Relaxed structures from a DFT study of the reaction Si-O + HF → Si-F + H-O of one molecule with one Si-O bond in organosilicate glass (SiCOH) with one methyl group to each Si (modelled as Si22C22O33H66)

They can include metastable forms, forms that only their symmetry keeps from distorting, and reference structures, such as a clean host or a free molecule. Many lattices were held, and may come from another functional. Learned potentials proposed many of the starting structures, and made any amorphous part.

A cell of the film with the gas or its products, at a minimum along the reaction's path (22 C, 1 F, 67 H, 33 O and 22 Si atoms), relaxed in r2SCAN+rVV10:
145
Lattice="11.9226 0.101 -0.072 0.0994 11.7058 -0.0318 -0.0716 -0.0326 11.9666" pbc="T T T"
O 0.826 1.584 0.25
O 6.096 0.189 0.291
Si 4.49 0.46 0.389
O 4.236 2.023 0.684
Si 3.812 3.581 0.661
Si 10.077 10.703 0.71
O 10.563 0.48 1.046
O 8.468 10.717 0.993
H 4.547 7.674 1.246
H 3.191 8.811 1.185
O 6.905 4.745 1.292
H 8.341 2.111 1.393
H 2.882 7.092 1.444
Si 11.796 1.448 1.472
H 11.984 9.4 1.525
Si 7.253 11.664 1.503
H 0.156 5.647 1.648
H 10.498 8.45 1.638
C 3.569 7.911 1.683
O 4.037 11.35 1.652
H 8.232 7.492 1.762
C 10.917 9.452 1.772
O 11.159 2.873 1.908
C 7.777 1.57 2.159
C 3.828 4.238 2.372
O 9.297 4.631 2.383
H 3.574 5.298 2.424
H 6.951 2.212 2.482
Si 7.796 5.221 2.559
H 1.421 11.382 2.607
C 0.057 5.386 2.708
C 7.852 7.055 2.69
O 6.406 10.888 2.677
H 4.814 4.116 2.831
H 10.824 9.714 2.832
C 0.853 0.623 2.923
Si 10.761 4.123 2.854
H 6.855 7.465 2.87
H 8.446 1.431 3.016
H 3.098 3.684 2.975
H 1.047 5.1 3.075
Si 4.824 11.095 3.071
H 1.657 1.31 3.208
H 11.665 6.386 3.175
H 8.503 7.382 3.507
Si 3.695 8.238 3.502
O 4.2 9.778 3.747
H 0.228 0.457 3.806
O 7.074 4.496 3.828
H 4.909 1.736 3.853
H 1.28 8.558 3.906
O 4.849 7.279 4.167
C 4.549 0.794 4.28
O 10.719 3.609 4.402
C 2.098 8.038 4.417
H 1.828 6.981 4.506
H 3.507 0.932 4.585
H 5.132 0.595 5.187
H 11.503 7.574 5.303
Si 7.178 4.733 5.437
H 2.174 8.443 5.433
H 9.756 7.251 5.462
H 6.566 9.367 5.59
O 6.738 6.264 5.74
Si 5.425 7.214 5.694
O 8.741 4.629 5.843
Si 10.15 3.83 5.913
H 5.114 3.52 5.953
C 10.666 7.529 6.005
H 0.148 11.349 5.999
H 9.368 1.51 6.15
H 6.532 2.482 6.161
H 1.89 11.121 6.19
C 6.147 3.495 6.319
C 5.907 8.879 6.318
H 10.521 8.528 6.426
H 5.038 9.526 6.464
O 4.24 6.511 6.557
O 11.161 4.801 6.746
C 0.993 11.52 6.675
H 1.024 0.895 6.818
C 9.921 2.222 6.773
H 10.864 1.753 7.06
H 6.455 8.793 7.262
H 6.123 3.679 7.398
Si 10.961 6.305 7.35
H 3.627 1.225 7.503
H 2.1 4.54 7.563
H 9.341 2.382 7.689
H 3.945 11.184 7.672
H 3.653 3.744 7.936
O 0.879 9.063 8.023
Si 3.815 6.194 8.089
C 3.922 0.445 8.212
C 2.987 4.567 8.204
H 8.034 11.343 8.2
O 0.382 6.516 8.287
Si 0.688 10.655 8.276
O 9.697 6.297 8.385
H 4.967 0.619 8.477
O 2.841 7.397 8.588
O 11.094 11.05 8.715
Si 1.282 7.736 8.872
O 5.158 6.255 9.013
O 9.704 8.846 9.02
H 2.66 4.388 9.232
O 7.478 7.46 9.213
C 8.324 11.359 9.256
Si 9.086 7.39 9.418
H 5.123 9.446 9.407
O 1.728 11.087 9.447
Si 9.858 10.385 9.535
H 8.366 0.7 9.582
F 5 2.631 9.635
H 7.344 4.097 9.572
Si 2.839 0.448 9.708
H 0.219 4.357 9.698
H 11.119 3.026 9.817
H 7.49 10.964 9.846
O 2.148 1.891 10.014
Si 6.05 7.237 9.953
H 4.871 3.309 10.3
C 11.802 3.704 10.342
C 5.249 8.846 10.314
C 7.482 3.862 10.632
C 1.071 7.989 10.684
H 7.28 2.794 10.766
H 4.259 8.708 10.757
H 8.532 4.04 10.888
H 0.098 8.415 10.94
H 1.834 8.694 11.032
H 5.856 9.428 11.017
O 3.76 11.657 10.995
Si 1.276 2.665 11.148
H 11.233 4.21 11.13
O 10.241 10.316 11.115
H 1.202 7.048 11.231
C 9.516 6.974 11.163
O 6.33 6.43 11.348
H 10.599 6.969 11.31
H 9.132 5.998 11.467
O 4.828 4.278 11.619
Si 6.376 4.853 11.725
H 9.085 7.725 11.832
O 2.281 3.706 11.928

A cell of the film with the gas or its products, at a minimum along the reaction's path (22 C, 1 F, 67 H, 33 O and 22 Si atoms), relaxed in r2SCAN+rVV10:
145
Lattice="11.9226 0.101 -0.072 0.0994 11.7058 -0.0318 -0.0716 -0.0326 11.9666" pbc="T T T"
O 2.167 3.658 -0.022
O 0.68 1.488 0.257
O 5.999 0.193 0.435
Si 4.397 0.493 0.517
O 4.183 2.079 0.725
Si 3.611 3.593 0.713
Si 9.939 10.645 0.815
O 10.419 0.433 1.105
O 8.337 10.663 1.136
H 3.308 8.42 1.2
O 6.645 4.743 1.433
H 5.062 8.4 1.415
Si 11.65 1.419 1.49
H 11.58 5.874 1.487
H 4.16 6.888 1.476
H 8.249 2.073 1.561
H 11.881 9.41 1.639
Si 7.144 11.636 1.649
H 8.302 7.323 1.703
H 10.431 8.406 1.734
O 11.017 2.871 1.843
C 4.125 7.945 1.757
O 3.92 11.436 1.801
C 10.811 9.421 1.881
C 7.69 1.525 2.323
C 3.499 4.242 2.429
H 3.044 5.236 2.442
O 9.039 4.44 2.48
C 11.654 5.544 2.53
H 6.871 2.169 2.662
Si 7.612 5.191 2.655
C 7.89 7.01 2.667
Si 10.579 4.079 2.827
H 0.78 5.204 2.803
H 6.965 7.565 2.833
O 6.273 10.877 2.815
H 1.227 11.393 2.752
H 4.482 4.311 2.904
H 10.705 9.668 2.943
C 0.689 0.668 2.991
H 2.867 3.581 3.034
H 1.514 1.348 3.231
H 8.366 1.369 3.172
H 11.372 6.384 3.172
Si 4.698 11.137 3.217
H 8.606 7.298 3.445
Si 3.912 8.213 3.576
H 1.447 8.108 3.677
H 0.055 0.59 3.88
O 4.058 9.822 3.893
H 4.779 1.783 3.958
O 6.848 4.63 3.979
H 2.16 6.607 4.294
C 2.275 7.695 4.264
C 4.443 0.847 4.416
O 10.704 3.562 4.371
O 5.127 7.452 4.364
H 3.403 0.978 4.733
H 7.65 9.09 5.076
H 5.044 0.678 5.315
H 9.979 7.254 5.335
H 11.731 7.574 5.337
H 2.185 8.073 5.29
Si 7.144 4.745 5.58
O 8.756 4.681 5.757
Si 5.847 7.582 5.822
Si 10.135 3.832 5.875
C 6.96 9.043 5.925
H 6.37 9.966 5.926
C 10.836 7.526 5.963
H 9.328 1.517 6.148
H 5.329 3.152 6.073
O 6.66 6.203 6.091
H 0.1 11.241 6.084
H 3.975 4.846 6.227
H 1.844 11.047 6.306
H 6.912 2.452 6.405
H 10.654 8.521 6.379
C 6.319 3.37 6.483
H 2.349 5.473 6.532
O 11.171 4.782 6.698
C 9.875 2.24 6.762
C 0.93 11.433 6.771
H 0.939 0.812 6.91
O 4.667 7.715 6.941
H 7.544 9.007 6.851
C 3.29 5.182 7.01
H 10.821 1.78 7.057
Si 10.994 6.282 7.315
H 6.182 3.604 7.543
H 3.569 1.124 7.578
H 9.296 2.414 7.676
H 3.087 4.338 7.676
Si 3.965 6.622 7.934
H 4.294 11.217 7.946
O 0.755 8.979 8.135
O 9.653 6.318 8.243
H 8.079 11.391 8.229
C 3.986 0.509 8.381
O 0.357 6.425 8.359
Si 0.651 10.578 8.38
H 4.927 0.972 8.689
O 2.782 7.398 8.716
O 11.097 11.022 8.909
Si 1.214 7.665 8.977
O 5.08 6.22 9.06
O 9.654 8.821 9.057
O 7.449 7.391 9.188
C 8.309 11.357 9.299
F 4.442 3.304 9.367
Si 9.059 7.331 9.362
H 5.183 9.388 9.472
O 1.784 10.962 9.479
Si 9.806 10.34 9.629
H 8.359 0.681 9.675
H 0.09 4.232 9.666
Si 2.807 0.398 9.793
H 11.006 2.883 9.753
H 7.089 3.747 9.788
H 7.434 10.957 9.824
O 2.019 1.8 10.036
Si 6.048 7.161 9.977
H 4.402 3.841 10.155
C 11.654 3.577 10.299
C 5.3 8.789 10.381
C 0.997 7.896 10.793
H 4.313 8.685 10.839
C 7.174 3.57 10.864
H 6.825 2.55 11.066
Si 1.124 2.571 11.15
H 8.232 3.623 11.144
H 11.049 4.077 11.063
H 10.619 6.629 11.122
C 9.536 6.761 11.05
H 0.007 8.267 11.066
H 1.729 8.643 11.123
H 5.938 9.353 11.072
O 3.682 11.658 11.127
O 10.079 10.212 11.228
H 9.063 5.805 11.29
O 6.369 6.311 11.334
H 1.191 6.965 11.338
O 4.574 4.428 11.732
Si 6.186 4.783 11.838
H 9.227 7.491 11.804

A cell of the film with the gas or its products, at a minimum along the reaction's path (22 C, 1 F, 67 H, 33 O and 22 Si atoms), relaxed in r2SCAN+rVV10:
145
Lattice="11.9226 0.101 -0.072 0.0994 11.7058 -0.0318 -0.0716 -0.0326 11.9666" pbc="T T T"
O 1.811 3.679 0.27
Si 4.474 0.939 0.779
Si 9.708 10.657 0.784
O 6.09 0.782 0.895
O 4.067 2.487 0.861
Si 3.311 3.921 0.876
H 7.505 7.093 0.924
O 10.265 0.426 0.981
O 6.845 3.988 0.99
H 11.854 5.856 1.098
Si 11.481 1.461 1.257
H 4.292 8.854 1.277
O 8.151 10.751 1.261
H 3.162 7.494 1.36
H 2.559 9.164 1.363
H 11.603 9.22 1.448
O 10.852 2.941 1.509
C 3.356 8.507 1.73
H 5.972 6.853 1.778
H 10.052 8.457 1.832
C 10.59 9.411 1.819
C 7.057 6.727 1.851
Si 7.053 0.093 2.031
O 3.807 0.158 2.041
O 9.096 4.772 2.121
Si 7.484 4.964 2.136
C 11.778 5.6 2.158
H 8.554 2.015 2.285
Si 10.587 4.234 2.456
C 3.332 4.565 2.597
H 0.851 5.227 2.583
H 1.107 11.536 2.58
H 2.979 5.595 2.678
H 11.457 6.494 2.704
H 7.405 7.355 2.678
C 0.565 0.818 2.773
H 10.667 9.759 2.856
C 8.007 1.359 2.965
H 1.392 1.515 2.952
H 4.365 4.543 2.964
O 6.157 10.999 3.031
H 2.729 3.941 3.266
Si 4.61 11.408 3.416
H 8.735 0.878 3.628
H 11.872 0.887 3.607
H 7.341 1.981 3.57
O 6.909 4.451 3.575
Si 3.465 8.594 3.572
O 10.706 3.728 4.004
H 1.056 8.701 4.03
O 3.813 10.141 4.016
O 4.702 7.65 4.082
H 4.914 1.996 4.217
H 1.674 7.067 4.339
C 1.899 8.134 4.441
C 4.472 1.093 4.654
H 3.441 1.333 4.939
H 11.205 7.751 5.017
Si 7.209 4.917 5.115
O 6.728 6.457 5.29
O 8.81 4.936 5.372
Si 10.181 4.073 5.503
Si 5.375 7.324 5.525
H 1.961 8.361 5.512
H 5.027 0.852 5.566
H 9.57 7.712 5.707
H 6.382 9.537 5.818
H 9.214 1.85 5.923
C 10.636 7.795 5.949
H 5.311 3.664 6.019
H 6.809 2.735 6.154
C 6.377 3.737 6.253
O 11.266 5.019 6.267
O 4.315 6.38 6.331
C 9.906 2.517 6.447
H 10.814 8.77 6.412
C 5.781 8.869 6.446
H 0.116 11.497 6.499
H 1.881 11.476 6.525
H 10.843 1.977 6.602
H 4.867 9.404 6.726
Si 11.109 6.423 7.087
C 0.892 -0.011 7.159
H 6.478 4.056 7.295
H 0.903 1.057 7.407
H 9.481 2.744 7.431
H 2.215 4.399 7.353
H 6.355 8.648 7.352
H 3.768 3.569 7.606
H 8.848 11.129 7.62
H 3.758 1.026 7.681
Si 3.983 6.004 7.873
O 0.598 6.584 7.926
C 3.127 4.381 7.959
O 9.956 6.199 8.225
O 1.286 9.11 8.163
H 4.913 11.533 8.415
O 3.076 7.195 8.507
C 4.275 0.768 8.611
Si 0.978 10.633 8.636
O 5.384 5.962 8.705
C 8.714 11.217 8.703
H 5.01 1.55 8.823
Si 1.531 7.619 8.766
H 7.703 10.873 8.946
H 8.686 0.57 9
H 2.836 4.131 8.984
O 7.695 7.228 9.116
O 9.924 8.671 9.072
H 11.324 2.987 9.291
Si 9.308 7.185 9.342
O 11.464 10.79 9.324
H 0.461 4.3 9.428
Si 9.97 10.212 9.597
O 2.132 11.094 9.685
H 8.617 2.995 9.796
Si 6.368 6.603 9.827
Si 3.087 0.595 10.004
C 11.851 3.667 9.97
H 5.072 8.646 10.075
O 2.266 1.99 10.21
H 11.1 4.205 10.553
C 1.259 7.622 10.588
F 5.651 3.109 10.704
O 6.891 5.362 10.743
C 5.496 7.914 10.771
C 8.392 2.889 10.862
H 0.304 8.07 10.874
H 4.19 4.711 10.994
H 1.329 6.617 11.021
C 9.755 6.631 11.042
H 2.056 8.227 11.036
H 8.199 1.831 11.076
Si 1.084 2.64 11.127
H 10.841 6.607 11.148
O 9.672 10.191 11.192
Si 6.918 3.866 11.346
H 9.369 5.637 11.272
H 4.673 7.483 11.347
O 3.877 0.235 11.378
H 9.276 3.178 11.437
H 6.162 8.446 11.458
H 9.365 7.325 11.793
O 0.364 1.417 11.928
O 3.985 4.999 11.894

A cell of the film after the reaction (22 C, 1 F, 67 H, 33 O and 22 Si atoms), relaxed in r2SCAN+rVV10:
145
Lattice="11.9226 0.101 -0.072 0.0994 11.7058 -0.0318 -0.0716 -0.0326 11.9666" pbc="T T T"
O 1.863 3.793 0.136
O 4.063 5.131 0.249
H 4.952 5.287 0.597
Si 4.489 0.957 0.731
Si 9.774 10.714 0.766
O 10.342 0.482 0.932
O 6.11 0.852 0.874
O 4.03 2.487 0.855
O 6.713 4.171 0.924
Si 3.255 3.906 0.977
H 7.68 7.142 0.968
H 11.714 5.962 1.127
H 4.115 8.74 1.172
O 8.197 10.83 1.166
Si 11.596 1.462 1.253
H 2.943 7.427 1.358
H 2.405 9.121 1.351
O 11.018 2.957 1.525
H 11.625 9.281 1.555
C 3.196 8.441 1.688
C 7.285 6.794 1.927
H 10.049 8.548 1.884
C 10.599 9.494 1.876
O 3.833 0.12 1.963
Si 7.08 0.122 1.977
O 9.068 4.583 2.043
H 6.232 7.088 2.002
Si 7.501 4.976 2.116
C 11.654 5.69 2.184
H 8.602 2.016 2.297
Si 10.596 4.214 2.453
H 0.745 5.415 2.619
H 1.105 11.433 2.572
H 11.243 6.545 2.733
H 7.813 7.325 2.728
C 0.623 0.739 2.775
C 3.065 4.269 2.779
H 10.633 9.863 2.908
O 6.193 10.972 2.94
H 1.489 1.377 2.978
C 8.032 1.355 2.955
H 2.79 5.309 2.975
H 2.343 3.618 3.283
H 4.043 4.111 3.253
Si 4.642 11.363 3.332
O 6.87 4.454 3.524
Si 3.406 8.563 3.517
H 8.745 0.849 3.617
H 7.372 1.977 3.566
H -0.008 0.729 3.671
O 3.847 10.094 3.92
O 10.691 3.721 4.004
O 4.631 7.574 3.984
H 1.034 8.79 4.093
H 4.976 1.933 4.17
H 1.588 7.132 4.398
C 1.869 8.188 4.471
C 4.514 1.032 4.589
H 3.486 1.287 4.87
H 11.18 7.797 4.981
Si 7.166 4.909 5.072
O 6.664 6.441 5.242
O 8.77 4.949 5.31
Si 5.289 7.281 5.445
H 5.059 0.767 5.501
Si 10.145 4.097 5.49
H 1.992 8.426 5.535
H 9.544 7.755 5.671
H 6.263 9.51 5.714
C 10.61 7.84 5.912
H 9.198 1.871 5.951
H 5.282 3.65 6.008
H 6.782 2.718 6.106
C 6.354 3.72 6.214
O 11.221 5.063 6.237
O 4.226 6.33 6.242
C 5.669 8.843 6.35
H 10.786 8.815 6.376
H 0.161 11.529 6.435
C 9.865 2.566 6.471
H 1.926 11.501 6.468
H 4.751 9.373 6.627
H 10.806 2.045 6.671
C 0.936 0.022 7.097
Si 11.078 6.469 7.055
H 0.951 1.092 7.337
H 6.48 4.039 7.254
H 6.244 8.635 7.258
H 9.41 2.819 7.435
H 3.799 1.062 7.616
H 2.237 4.352 7.617
H 8.781 11.162 7.685
H 3.835 3.588 7.76
Si 3.991 6.045 7.827
O 0.569 6.617 7.895
C 3.211 4.413 8.113
O 1.27 9.141 8.118
O 9.911 6.256 8.182
H 4.939 11.543 8.328
O 3.07 7.245 8.422
C 4.318 0.784 8.538
O 5.459 6.137 8.529
Si 1.009 10.675 8.581
Si 1.526 7.65 8.716
H 5.066 1.553 8.756
C 8.712 11.247 8.775
H 8.692 0.6 9.07
O 9.989 8.714 9.053
H 7.721 10.894 9.079
H 3.063 4.26 9.187
O 7.716 7.358 9.18
H 11.338 2.86 9.278
Si 9.331 7.247 9.335
O 11.494 10.871 9.267
H 0.384 4.241 9.364
Si 10.028 10.251 9.592
O 2.178 11.115 9.623
Si 6.365 6.658 9.764
Si 3.134 0.619 9.937
H 8.674 2.983 9.905
C 11.83 3.59 9.93
O 2.307 2.007 10.14
H 5.076 8.684 10.156
H 11.057 4.091 10.518
C 1.285 7.635 10.541
O 6.867 5.35 10.6
F 5.635 3.079 10.693
C 5.434 7.864 10.789
H 0.321 8.048 10.852
C 8.382 2.914 10.957
H 10.903 6.435 11.008
H 1.399 6.63 10.965
C 9.829 6.638 11.001
H 2.071 8.262 10.979
Si 1.147 2.662 11.075
H 8.184 1.863 11.195
H 4.558 7.389 11.241
O 9.803 10.187 11.198
O 3.935 0.267 11.309
Si 6.872 3.895 11.292
H 9.312 5.717 11.276
H 9.226 3.236 11.573
H 6.05 8.299 11.583
H 9.628 7.389 11.773
O 0.521 1.436 11.956

A cell of the film after the gas was taken out (22 C, 66 H, 33 O and 22 Si atoms), relaxed in r2SCAN+rVV10:
143
Lattice="11.9226 0.101 -0.072 0.0994 11.7058 -0.0318 -0.0716 -0.0326 11.9666" pbc="T T T"
O 4.592 4.764 -0.017
O 2.208 3.659 0.133
O 0.761 1.439 0.242
O 6.154 0.24 0.402
Si 4.571 0.617 0.472
O 4.415 2.22 0.505
Si 3.703 3.659 0.779
Si 10.065 10.607 0.842
O 7.016 4.616 1.055
H 2.976 8.788 1.128
O 8.452 10.649 1.099
O 10.558 0.372 1.207
H 4.53 7.938 1.187
H 3.024 7.038 1.391
Si 11.772 1.402 1.511
H 8.038 7.497 1.475
H 8.402 2.063 1.575
H 0.232 5.6 1.561
C 3.526 7.982 1.627
Si 7.277 11.637 1.623
H 11.931 9.256 1.663
O 11.119 2.856 1.806
H 10.423 8.338 1.753
O 4.064 11.693 1.809
C 10.863 9.329 1.901
C 7.843 1.504 2.333
O 9.319 4.686 2.301
Si 7.786 5.209 2.351
C 7.721 7.048 2.42
C 3.681 4.027 2.581
C 0.097 5.35 2.619
H 6.7 7.381 2.622
H 7.032 2.151 2.684
Si 10.765 4.121 2.753
H 3.331 5.044 2.782
O 6.372 10.868 2.758
H 1.356 11.418 2.811
C 0.849 0.714 3.013
H 4.702 3.96 2.974
H 1.067 5.04 3.017
H 10.765 9.582 2.963
H 3.049 3.33 3.141
H 11.71 6.36 3.072
H 8.521 1.325 3.175
H 1.697 1.382 3.194
H 8.358 7.44 3.22
Si 4.814 11.184 3.177
Si 3.616 8.308 3.444
O 7.046 4.542 3.649
O 4.068 9.863 3.704
H 0.238 0.695 3.922
H 1.204 8.603 3.903
O 4.781 7.358 4.097
H 5.1 1.704 4.181
O 10.728 3.585 4.296
H 1.766 6.996 4.405
C 2.033 8.057 4.365
C 4.645 0.768 4.518
H 3.61 0.982 4.807
Si 7.194 4.819 5.249
H 11.492 7.608 5.161
H 5.18 0.437 5.414
H 9.743 7.367 5.405
H 2.131 8.41 5.399
O 8.763 4.736 5.633
O 6.741 6.347 5.552
Si 5.376 7.22 5.608
H 6.348 9.46 5.62
Si 10.136 3.883 5.781
H 5.154 3.616 5.919
C 10.692 7.592 5.905
H 9.233 1.615 6.083
H 6.586 2.58 6.074
H 0.152 11.404 6.085
C 6.21 3.599 6.209
H 1.909 11.277 6.214
H 10.62 8.59 6.347
C 5.761 8.871 6.335
O 4.257 6.388 6.456
O 11.165 4.84 6.606
H 4.848 9.431 6.564
C 9.826 2.312 6.688
C 1.004 11.599 6.744
H 0.973 0.974 6.935
H 10.748 1.803 6.976
Si 10.989 6.34 7.224
H 6.355 8.765 7.248
H 6.274 3.844 7.274
H 3.742 1.203 7.572
H 9.263 2.522 7.604
H 2.248 4.402 7.836
Si 3.918 6.185 8.033
O 0.977 9.079 7.994
H 3.871 3.72 8.054
O 0.423 6.522 8.154
H 8.303 11.329 8.199
H 4.828 11.575 8.164
O 9.722 6.332 8.255
Si 0.839 10.661 8.321
C 3.202 4.528 8.36
C 4.216 0.798 8.472
O 2.898 7.363 8.487
H 4.98 1.513 8.798
Si 1.342 7.705 8.786
O 5.306 6.394 8.856
O 11.318 11.041 8.95
O 9.928 8.809 9.092
O 7.604 7.599 9.23
C 8.509 11.312 9.275
H 3.016 4.413 9.433
Si 9.203 7.375 9.388
H 5.196 9.518 9.401
O 2.028 11.047 9.36
H 5.987 3.726 9.505
H 8.52 0.643 9.645
Si 10.026 10.339 9.648
H 11.18 2.914 9.717
Si 2.98 0.503 9.806
H 0.209 4.306 9.772
H 7.637 10.888 9.785
Si 6.15 7.313 9.898
H 7.677 3.926 9.999
O 2.169 1.88 10.102
C 11.766 3.598 10.342
C 5.31 8.895 10.294
C 6.668 3.692 10.36
C 1.139 7.885 10.607
H 4.31 8.72 10.7
H 6.675 2.672 10.759
H 0.14 8.217 10.901
H 1.854 8.635 10.965
H 5.878 9.471 11.033
H 11.095 4.027 11.092
H 10.706 6.538 11.137
C 9.633 6.731 11.061
H 1.361 6.941 11.12
O 3.823 11.694 11.131
Si 1.222 2.591 11.22
O 6.379 6.432 11.248
H 9.108 5.794 11.275
O 10.267 10.231 11.252
Si 6.119 4.879 11.66
H 9.36 7.45 11.838

A cell of the film with the gas or its products, at a minimum along the reaction's path (22 C, 1 F, 67 H, 33 O and 22 Si atoms), relaxed in r2SCAN+rVV10:
145
Lattice="11.9226 0.101 -0.072 0.0994 11.7058 -0.0318 -0.0716 -0.0326 11.9666" pbc="T T T"
O 4.484 4.756 -0.038
O 2.093 3.736 0.082
O 5.984 0.246 0.407
O 0.635 1.572 0.376
Si 4.403 0.61 0.56
O 4.227 2.212 0.575
Si 3.565 3.688 0.771
Si 9.969 10.768 0.769
H 0.12 5.411 0.88
O 8.354 10.737 1.009
H 3.302 8.651 1.077
O 10.391 0.533 1.249
H 3.598 6.915 1.27
H 4.954 8.04 1.266
O 6.675 4.8 1.369
H 8.204 2.15 1.516
H 10.395 8.47 1.542
H 11.872 9.438 1.548
Si 11.685 1.429 1.649
H 8.053 7.542 1.647
C 3.917 7.908 1.599
Si 7.164 11.676 1.585
C 10.799 9.46 1.769
O 9.237 4.623 1.893
C 11.93 5.579 1.892
O 3.981 11.679 1.928
H 11.624 6.6 2.145
O 11.154 2.844 2.24
C 7.667 1.575 2.276
Si 7.817 5.233 2.423
H 0.992 5.302 2.405
Si 10.708 4.371 2.54
H 1.383 11.297 2.539
H 6.824 2.187 2.615
C 3.509 4.063 2.575
C 7.93 7.059 2.622
H 3.184 5.086 2.783
H 10.672 9.635 2.843
O 6.338 10.866 2.753
C 0.771 0.461 2.993
H 4.516 3.956 2.993
H 8.345 1.441 3.125
H 2.838 3.377 3.106
H 7.02 7.46 3.074
Si 4.791 11.119 3.243
H 8.779 7.344 3.254
H 1.543 1.118 3.407
Si 3.795 8.171 3.422
H 1.34 8.341 3.643
O 4.116 9.748 3.747
H 0.138 0.122 3.818
O 7.414 4.479 3.813
O 10.576 4.59 4.15
H 1.905 6.744 4.17
O 4.946 7.273 4.171
C 2.141 7.813 4.174
H 5.006 1.618 4.302
C 4.608 0.653 4.629
H 3.572 0.809 4.948
H 9.836 1.701 5.116
H 11.592 7.544 5.231
H 2.127 8.148 5.219
H 11.56 1.982 5.372
Si 7.266 4.695 5.41
H 5.182 0.329 5.503
H 9.839 7.372 5.474
Si 10.29 4.039 5.645
C 10.562 2.23 5.744
O 6.847 6.236 5.696
Si 5.496 7.15 5.7
H 6.519 9.363 5.666
H 5.079 3.617 5.799
C 10.792 7.583 5.976
H 0.341 11.284 5.983
H 6.426 2.481 6.052
O 8.74 4.411 6.081
C 6.096 3.515 6.188
H 2.077 11.127 6.281
H 10.743 8.597 6.384
C 5.91 8.808 6.39
O 4.327 6.37 6.527
H 5.004 9.393 6.582
O 11.209 4.852 6.706
C 1.134 11.488 6.707
H 10.466 1.86 6.769
H 1.105 0.866 6.87
H 6.065 3.709 7.267
Si 11.032 6.354 7.329
H 6.485 8.721 7.316
H 8.67 3.744 7.617
H 3.735 1.224 7.731
H 2.244 4.386 7.791
O 0.961 9.027 8.042
H 8.181 11.166 8.045
H 3.844 3.688 8.116
Si 3.926 6.15 8.089
O 9.725 6.372 8.303
O 0.434 6.492 8.314
Si 0.812 10.621 8.295
F 8.718 3.165 8.374
C 3.165 4.505 8.371
H 4.79 11.597 8.372
O 2.917 7.344 8.53
C 4.152 0.811 8.655
O 11.247 11.048 8.794
Si 1.373 7.695 8.876
H 4.887 1.527 9.04
O 5.292 6.318 8.954
C 8.433 11.338 9.097
O 9.87 8.845 9.16
H 8.459 0.712 9.268
O 7.575 7.56 9.282
H 2.91 4.401 9.432
Si 9.18 7.395 9.442
H 5.155 9.448 9.383
O 1.925 11.023 9.407
Si 9.956 10.421 9.566
H 11.037 2.92 9.715
H 6.345 3.696 9.718
H 7.582 11.013 9.708
H 0.047 4.321 9.792
Si 2.837 0.49 9.906
Si 6.128 7.278 9.965
O 1.991 1.853 10.161
C 5.283 8.872 10.305
C 11.606 3.605 10.353
H 7.848 3.737 10.627
C 6.764 3.634 10.727
C 1.199 7.941 10.693
H 4.29 8.713 10.733
H 0.192 8.269 10.969
H 1.897 8.72 11.018
H 5.859 9.486 11.006
H 6.556 2.633 11.122
H 10.906 4.027 11.081
C 9.607 6.77 11.118
H 10.689 6.668 11.237
H 1.432 7.022 11.245
O 10.215 10.496 11.17
Si 1.071 2.637 11.251
H 9.154 5.792 11.302
O 6.35 6.431 11.339
O 3.595 11.665 11.269
Si 6.033 4.91 11.825
H 9.239 7.454 11.888
